Relaxed surfaces of Ta3Se4 (P63/m)

Miller indices refer to the conventional cell with roughly a = 10.1 Å, c = 3.5 Å. A slab's termination, or an adsorbate's site, needn't be the most stable one. Unless it was free, the lattice is the bulk crystal's, which may come from another functional.

A (10-10) slab (8 Se and 6 Ta atoms), relaxed in RPBE with the first 5 atoms held:
14
Lattice="3.4524 0 0 0 10.2645 0 0 0 22.2362" pbc="T T F"
Ta 0.863 1.431 9.531
Ta 2.589 7.231 10.457
Se 0.863 9.163 10.812
Se 0.863 5.132 10.898
Se 2.589 2.09 11.382
Se 0.863 3.073 7.512
Se 2.589 0.013 7.78
Se 2.589 6.419 7.91
Ta 0.863 8.329 8.442
Ta 2.589 3.77 9.333
Ta 2.589 4.424 13.005
Se 2.589 7.111 13.313
Se 0.863 3.189 14.585
Ta 0.863 5.699 14.653

A (10-10) slab (8 Se and 6 Ta atoms), relaxed in RPBE with the first 6 atoms held:
14
Lattice="3.4524 0 0 0 10.2645 0 0 0 22.2362" pbc="T T F"
Ta 0.863 5.699 6.334
Se 0.863 3.189 6.402
Se 2.589 7.111 7.673
Ta 2.589 4.424 7.981
Se 2.589 2.09 9.604
Se 0.863 5.132 10.089
Se 0.863 9.201 9.971
Ta 2.589 7.251 10.44
Ta 0.863 1.353 11.488
Ta 2.589 3.742 11.652
Ta 0.863 8.345 12.404
Se 2.589 6.457 12.996
Se 2.589 10.249 13.173
Se 0.863 3.046 13.474

A (10-10) slab with C added as an adsorbate (1 C, 16 Se and 12 Ta atoms), relaxed in RPBE with the first 20 atoms held:
29
Lattice="6.9047 0 0 0 10.2645 0 0 0 22.2362" pbc="T T F"
Se 0.863 3.073 6.262
Se 4.315 3.073 6.262
Se 2.589 0.013 6.53
Se 6.042 0.013 6.53
Se 2.589 6.419 6.66
Se 6.042 6.419 6.66
Ta 0.863 8.329 7.192
Ta 4.315 8.329 7.192
Ta 2.589 3.77 8.083
Ta 6.042 3.77 8.083
Ta 0.863 1.431 8.281
Ta 4.315 1.431 8.281
Ta 2.589 7.231 9.207
Ta 6.042 7.231 9.207
Se 0.863 5.132 9.648
Se 4.315 5.132 9.648
Se 0.863 9.163 9.562
Se 4.315 9.163 9.562
Se 2.589 2.09 10.132
Se 6.042 2.09 10.132
Ta 6.042 4.405 11.54
Ta 2.589 4.459 11.619
Se 2.589 7.135 11.937
Se 6.041 7.001 12.323
Se 0.824 3.298 13.255
Se 4.354 3.298 13.255
Ta 1.142 5.791 13.593
Ta 4.036 5.791 13.594
C 2.588 5.96 14.89

A (10-10) slab (16 Se and 12 Ta atoms), relaxed in RPBE with the first 20 atoms held:
28
Lattice="6.9047 0 0 0 10.2645 0 0 0 22.2362" pbc="T T F"
Se 0.863 3.073 6.262
Se 4.315 3.073 6.262
Se 2.589 0.013 6.53
Se 6.042 0.013 6.53
Se 2.589 6.419 6.66
Se 6.042 6.419 6.66
Ta 0.863 8.329 7.192
Ta 4.315 8.329 7.192
Ta 2.589 3.77 8.083
Ta 6.042 3.77 8.083
Ta 0.863 1.431 8.281
Ta 4.315 1.431 8.281
Ta 2.589 7.231 9.207
Ta 6.042 7.231 9.207
Se 0.863 5.132 9.648
Se 4.315 5.132 9.648
Se 0.863 9.163 9.562
Se 4.315 9.163 9.562
Se 2.589 2.09 10.132
Se 6.042 2.09 10.132
Ta 2.589 4.422 11.757
Ta 6.042 4.422 11.754
Se 2.589 7.107 12.062
Se 6.041 7.11 12.059
Se 0.863 3.189 13.336
Se 4.315 3.19 13.336
Ta 0.86 5.699 13.401
Ta 4.318 5.699 13.402

A (10-10) slab with N added as an adsorbate (1 N, 16 Se and 12 Ta atoms), relaxed in RPBE with the first 20 atoms held:
29
Lattice="6.9047 0 0 0 10.2645 0 0 0 22.2362" pbc="T T F"
Se 0.863 3.073 6.262
Se 4.315 3.073 6.262
Se 2.589 0.013 6.53
Se 6.042 0.013 6.53
Se 2.589 6.419 6.66
Se 6.042 6.419 6.66
Ta 0.863 8.329 7.192
Ta 4.315 8.329 7.192
Ta 2.589 3.77 8.083
Ta 6.042 3.77 8.083
Ta 0.863 1.431 8.281
Ta 4.315 1.431 8.281
Ta 2.589 7.231 9.207
Ta 6.042 7.231 9.207
Se 0.863 5.132 9.648
Se 4.315 5.132 9.648
Se 0.863 9.163 9.562
Se 4.315 9.163 9.562
Se 2.589 2.09 10.132
Se 6.042 2.09 10.132
Ta 6.043 4.406 11.565
Ta 2.588 4.463 11.628
Se 2.588 7.159 11.942
Se 6.041 7.006 12.405
Se 0.836 3.262 13.241
Se 4.341 3.262 13.24
Ta 1.139 5.753 13.58
Ta 4.038 5.753 13.578
N 2.59 5.995 14.805

A (10-10) slab with N added as an adsorbate (1 N, 16 Se and 12 Ta atoms), relaxed in RPBE with the first 20 atoms held:
29
Lattice="6.9047 0 0 0 10.2645 0 0 0 22.2362" pbc="T T F"
Se 0.863 3.073 6.262
Se 4.315 3.073 6.262
Se 2.589 0.013 6.53
Se 6.042 0.013 6.53
Se 2.589 6.419 6.66
Se 6.042 6.419 6.66
Ta 0.863 8.329 7.192
Ta 4.315 8.329 7.192
Ta 2.589 3.77 8.083
Ta 6.042 3.77 8.083
Ta 0.863 1.431 8.281
Ta 4.315 1.431 8.281
Ta 2.589 7.231 9.207
Ta 6.042 7.231 9.207
Se 0.863 5.132 9.648
Se 4.315 5.132 9.648
Se 0.863 9.163 9.562
Se 4.315 9.163 9.562
Se 2.589 2.09 10.132
Se 6.042 2.09 10.132
Ta 6.024 4.425 11.583
Ta 2.606 4.586 11.632
N 6.038 6.524 12.003
Se 2.596 7.277 12.097
Ta 0.609 6.114 13.243
Se 0.896 3.56 13.281
Se 4.28 3.55 13.309
Ta 4.569 6.105 13.261
Se 6.058 6.485 15.27

A (10-10) slab with O added as an adsorbate (1 O, 16 Se and 12 Ta atoms), relaxed in RPBE with the first 20 atoms held:
29
Lattice="6.9047 0 0 0 10.2645 0 0 0 22.2362" pbc="T T F"
Se 0.863 3.073 6.262
Se 4.315 3.073 6.262
Se 2.589 0.013 6.53
Se 6.042 0.013 6.53
Se 2.589 6.419 6.66
Se 6.042 6.419 6.66
Ta 0.863 8.329 7.192
Ta 4.315 8.329 7.192
Ta 2.589 3.77 8.083
Ta 6.042 3.77 8.083
Ta 0.863 1.431 8.281
Ta 4.315 1.431 8.281
Ta 2.589 7.231 9.207
Ta 6.042 7.231 9.207
Se 0.863 5.132 9.648
Se 4.315 5.132 9.648
Se 0.863 9.163 9.562
Se 4.315 9.163 9.562
Se 2.589 2.09 10.132
Se 6.042 2.09 10.132
Ta 6.044 4.474 11.621
Ta 2.584 4.403 11.69
Se 6.045 7.191 11.945
Se 2.588 7.024 12.232
Se 0.843 3.239 13.256
Se 4.333 3.251 13.253
Ta 0.642 5.748 13.519
Ta 4.538 5.757 13.515
O 6.045 5.997 14.779

A (10-10) slab with CO added as an adsorbate (1 C, 1 O, 16 Se and 12 Ta atoms), relaxed in RPBE with the first 20 atoms held:
30
Lattice="6.9047 0 0 0 10.2645 0 0 0 22.2362" pbc="T T F"
Se 0.863 3.073 6.262
Se 4.315 3.073 6.262
Se 2.589 0.013 6.53
Se 6.042 0.013 6.53
Se 2.589 6.419 6.66
Se 6.042 6.419 6.66
Ta 0.863 8.329 7.192
Ta 4.315 8.329 7.192
Ta 2.589 3.77 8.083
Ta 6.042 3.77 8.083
Ta 0.863 1.431 8.281
Ta 4.315 1.431 8.281
Ta 2.589 7.231 9.207
Ta 6.042 7.231 9.207
Se 0.863 5.132 9.648
Se 4.315 5.132 9.648
Se 0.863 9.163 9.562
Se 4.315 9.163 9.562
Se 2.589 2.09 10.132
Se 6.042 2.09 10.132
Ta 6.018 4.447 11.616
Ta 2.609 4.396 11.686
Se 6.033 7.165 11.974
Se 2.632 7 12.185
Se 0.846 3.254 13.232
Se 4.319 3.207 13.252
Ta 4.518 5.719 13.51
Ta 0.676 5.818 13.489
C 6.221 5.679 14.991
O 5.156 5.725 15.648

A (10-10) slab with H added as an adsorbate (1 H, 16 Se and 12 Ta atoms), relaxed in RPBE with the first 20 atoms held:
29
Lattice="6.9047 0 0 0 10.2645 0 0 0 22.2362" pbc="T T F"
Se 0.863 3.073 6.262
Se 4.315 3.073 6.262
Se 2.589 0.013 6.53
Se 6.042 0.013 6.53
Se 2.589 6.419 6.66
Se 6.042 6.419 6.66
Ta 0.863 8.329 7.192
Ta 4.315 8.329 7.192
Ta 2.589 3.77 8.083
Ta 6.042 3.77 8.083
Ta 0.863 1.431 8.281
Ta 4.315 1.431 8.281
Ta 2.589 7.231 9.207
Ta 6.042 7.231 9.207
Se 0.863 5.132 9.648
Se 4.315 5.132 9.648
Se 0.863 9.163 9.562
Se 4.315 9.163 9.562
Se 2.589 2.09 10.132
Se 6.042 2.09 10.132
Ta 2.589 4.458 11.656
Ta 6.042 4.38 11.78
Se 2.589 7.175 11.98
Se 6.042 7.006 12.169
Se 0.88 3.211 13.305
Se 4.299 3.211 13.305
Ta 1.06 5.73 13.446
Ta 4.118 5.73 13.446
H 2.589 5.639 14.725

A (10-10) slab with H added as an adsorbate (1 H, 16 Se and 12 Ta atoms), relaxed in RPBE with the first 20 atoms held:
29
Lattice="6.9047 0 0 0 10.2645 0 0 0 22.2362" pbc="T T F"
Se 0.863 3.073 6.262
Se 4.315 3.073 6.262
Se 2.589 0.013 6.53
Se 6.042 0.013 6.53
Se 2.589 6.419 6.66
Se 6.042 6.419 6.66
Ta 0.863 8.329 7.192
Ta 4.315 8.329 7.192
Ta 2.589 3.77 8.083
Ta 6.042 3.77 8.083
Ta 0.863 1.431 8.281
Ta 4.315 1.431 8.281
Ta 2.589 7.231 9.207
Ta 6.042 7.231 9.207
Se 0.863 5.132 9.648
Se 4.315 5.132 9.648
Se 0.863 9.163 9.562
Se 4.315 9.163 9.562
Se 2.589 2.09 10.132
Se 6.042 2.09 10.132
Ta 2.749 4.404 11.728
Ta 5.882 4.404 11.728
Se 2.596 7.081 12.033
Se 6.035 7.081 12.033
Se 0.863 3.25 13.171
Ta 4.315 5.694 13.425
Ta 0.863 5.759 13.395
Se 4.315 3.192 13.483
H 0.863 5.935 15.21

A (10-10) slab with OH added as an adsorbate (1 H, 1 O, 16 Se and 12 Ta atoms), relaxed in RPBE with the first 20 atoms held:
30
Lattice="6.9047 0 0 0 10.2645 0 0 0 22.2362" pbc="T T F"
Se 0.863 3.073 6.262
Se 4.315 3.073 6.262
Se 2.589 0.013 6.53
Se 6.042 0.013 6.53
Se 2.589 6.419 6.66
Se 6.042 6.419 6.66
Ta 0.863 8.329 7.192
Ta 4.315 8.329 7.192
Ta 2.589 3.77 8.083
Ta 6.042 3.77 8.083
Ta 0.863 1.431 8.281
Ta 4.315 1.431 8.281
Ta 2.589 7.231 9.207
Ta 6.042 7.231 9.207
Se 0.863 5.132 9.648
Se 4.315 5.132 9.648
Se 0.863 9.163 9.562
Se 4.315 9.163 9.562
Se 2.589 2.09 10.132
Se 6.042 2.09 10.132
Ta 2.591 4.435 11.639
Ta 6.038 4.377 11.792
Se 2.59 7.162 11.971
Se 6.041 7.002 12.208
Se 0.886 3.195 13.303
Se 4.29 3.195 13.307
Ta 1.077 5.714 13.449
Ta 4.102 5.714 13.45
O 2.587 5.663 15.03
H 2.586 4.921 15.657

A (10-10) slab with OH added as an adsorbate (1 H, 1 O, 16 Se and 12 Ta atoms), relaxed in RPBE with the first 20 atoms held:
30
Lattice="6.9047 0 0 0 10.2645 0 0 0 22.2362" pbc="T T F"
Se 0.863 3.073 6.262
Se 4.315 3.073 6.262
Se 2.589 0.013 6.53
Se 6.042 0.013 6.53
Se 2.589 6.419 6.66
Se 6.042 6.419 6.66
Ta 0.863 8.329 7.192
Ta 4.315 8.329 7.192
Ta 2.589 3.77 8.083
Ta 6.042 3.77 8.083
Ta 0.863 1.431 8.281
Ta 4.315 1.431 8.281
Ta 2.589 7.231 9.207
Ta 6.042 7.231 9.207
Se 0.863 5.132 9.648
Se 4.315 5.132 9.648
Se 0.863 9.163 9.562
Se 4.315 9.163 9.562
Se 2.589 2.09 10.132
Se 6.042 2.09 10.132
Ta 2.744 4.406 11.732
Ta 5.881 4.405 11.729
Se 2.593 7.084 12.04
Se 6.047 7.086 12.043
Se 0.86 3.242 13.165
Ta 4.318 5.704 13.414
Ta 0.866 5.755 13.439
Se 4.316 3.2 13.489
O 0.811 6.045 15.352
H 0.955 5.451 16.104

A (10-10) slab with OH added as an adsorbate (1 H, 1 O, 16 Se and 12 Ta atoms), relaxed in r2SCAN with the first 18 atoms held:
30
Lattice="6.8698 0 0 0 10.1123 0 0 0 22.1332" pbc="T T F"
Se 0.859 3.035 6.263
Se 4.294 3.035 6.263
Se 2.576 0.006 6.545
Se 6.011 0.006 6.545
Se 2.576 6.312 6.654
Se 6.011 6.312 6.654
Ta 0.859 8.193 7.185
Ta 4.294 8.193 7.185
Ta 2.576 3.714 8.056
Ta 6.011 3.714 8.056
Ta 0.859 1.41 8.264
Ta 4.294 1.41 8.264
Ta 2.576 7.128 9.173
Ta 6.011 7.128 9.173
Se 0.859 9.029 9.534
Se 4.294 9.029 9.534
Se 0.859 5.056 9.605
Se 4.294 5.056 9.605
Se 2.576 2.06 10.09
Se 6.013 2.083 10.093
Ta 2.571 4.372 11.574
Ta 6.024 4.305 11.736
Se 2.576 7.076 11.9
Se 6.012 6.909 12.137
Se 0.891 3.144 13.228
Se 4.27 3.144 13.212
Ta 4.076 5.636 13.35
Ta 1.078 5.64 13.356
O 2.584 5.581 14.9
H 2.585 4.861 15.538

A (10-10) slab with OH added as an adsorbate (1 H, 1 O, 16 Se and 12 Ta atoms), relaxed in r2SCAN with the first 18 atoms held:
30
Lattice="6.8698 0 0 0 10.1123 0 0 0 22.1332" pbc="T T F"
Se 0.859 3.035 6.263
Se 4.294 3.035 6.263
Se 2.576 0.006 6.545
Se 6.011 0.006 6.545
Se 2.576 6.312 6.654
Se 6.011 6.312 6.654
Ta 0.859 8.193 7.185
Ta 4.294 8.193 7.185
Ta 2.576 3.714 8.056
Ta 6.011 3.714 8.056
Ta 0.859 1.41 8.264
Ta 4.294 1.41 8.264
Ta 2.576 7.128 9.173
Ta 6.011 7.128 9.173
Se 0.859 9.029 9.534
Se 4.294 9.029 9.534
Se 0.859 5.056 9.605
Se 4.294 5.056 9.605
Se 2.6 2.066 10.089
Se 5.988 2.066 10.089
Ta 2.754 4.329 11.677
Ta 5.837 4.333 11.667
Se 2.583 6.982 11.969
Se 6.012 6.989 11.969
Se 0.858 3.177 13.058
Ta 4.297 5.63 13.335
Ta 0.857 5.66 13.326
Se 4.3 3.154 13.426
O 0.722 5.966 15.205
H 0.917 5.442 15.984

A (10-10) slab with N added as an adsorbate (1 N, 16 Se and 12 Ta atoms), relaxed in r2SCAN with the first 18 atoms held:
29
Lattice="6.8698 0 0 0 10.1123 0 0 0 22.1332" pbc="T T F"
Se 0.859 3.035 6.263
Se 4.294 3.035 6.263
Se 2.576 0.006 6.545
Se 6.011 0.006 6.545
Se 2.576 6.312 6.654
Se 6.011 6.312 6.654
Ta 0.859 8.193 7.185
Ta 4.294 8.193 7.185
Ta 2.576 3.714 8.056
Ta 6.011 3.714 8.056
Ta 0.859 1.41 8.264
Ta 4.294 1.41 8.264
Ta 2.576 7.128 9.173
Ta 6.011 7.128 9.173
Se 0.859 9.029 9.534
Se 4.294 9.029 9.534
Se 0.859 5.056 9.605
Se 4.294 5.056 9.605
Se 2.576 2.065 10.092
Se 6.012 2.07 10.09
Ta 6.014 4.335 11.472
Ta 2.575 4.393 11.576
Se 2.577 7.061 11.881
Se 6.014 6.895 12.4
Se 0.822 3.21 13.15
Se 4.33 3.209 13.148
Ta 1.145 5.67 13.494
Ta 4.01 5.67 13.491
N 2.58 5.901 14.705

A (10-10) slab with N added as an adsorbate (1 N, 16 Se and 12 Ta atoms), relaxed in r2SCAN with the first 18 atoms held:
29
Lattice="6.8698 0 0 0 10.1123 0 0 0 22.1332" pbc="T T F"
Se 0.859 3.035 6.263
Se 4.294 3.035 6.263
Se 2.576 0.006 6.545
Se 6.011 0.006 6.545
Se 2.576 6.312 6.654
Se 6.011 6.312 6.654
Ta 0.859 8.193 7.185
Ta 4.294 8.193 7.185
Ta 2.576 3.714 8.056
Ta 6.011 3.714 8.056
Ta 0.859 1.41 8.264
Ta 4.294 1.41 8.264
Ta 2.576 7.128 9.173
Ta 6.011 7.128 9.173
Se 0.859 9.029 9.534
Se 4.294 9.029 9.534
Se 0.859 5.056 9.605
Se 4.294 5.056 9.605
Se 2.576 2.056 10.095
Se 6.011 2.107 10.106
Ta 2.576 4.375 11.521
Ta 6.011 4.551 11.56
N 2.576 6.495 11.849
Se 6.011 7.245 12.007
Ta 1.113 6.086 13.089
Ta 4.04 6.086 13.089
Se 0.824 3.546 13.201
Se 4.328 3.546 13.201
Se 2.576 6.468 15.076

A (10-10) slab (16 Se and 12 Ta atoms), relaxed in r2SCAN with the first 18 atoms held:
28
Lattice="6.8698 0 0 0 10.1123 0 0 0 22.1332" pbc="T T F"
Se 0.859 3.035 6.263
Se 4.294 3.035 6.263
Se 2.576 0.006 6.545
Se 6.011 0.006 6.545
Se 2.576 6.312 6.654
Se 6.011 6.312 6.654
Ta 0.859 8.193 7.185
Ta 4.294 8.193 7.185
Ta 2.576 3.714 8.056
Ta 6.011 3.714 8.056
Ta 0.859 1.41 8.264
Ta 4.294 1.41 8.264
Ta 2.576 7.128 9.173
Ta 6.011 7.128 9.173
Se 0.859 9.029 9.534
Se 4.294 9.029 9.534
Se 0.859 5.056 9.605
Se 4.294 5.056 9.605
Se 2.576 2.075 10.094
Se 6.011 2.075 10.094
Ta 2.577 4.353 11.692
Ta 6.011 4.354 11.693
Se 2.576 7.012 11.994
Se 6.011 7.011 11.994
Se 0.859 3.133 13.247
Se 4.294 3.133 13.247
Ta 0.86 5.616 13.315
Ta 4.293 5.616 13.315
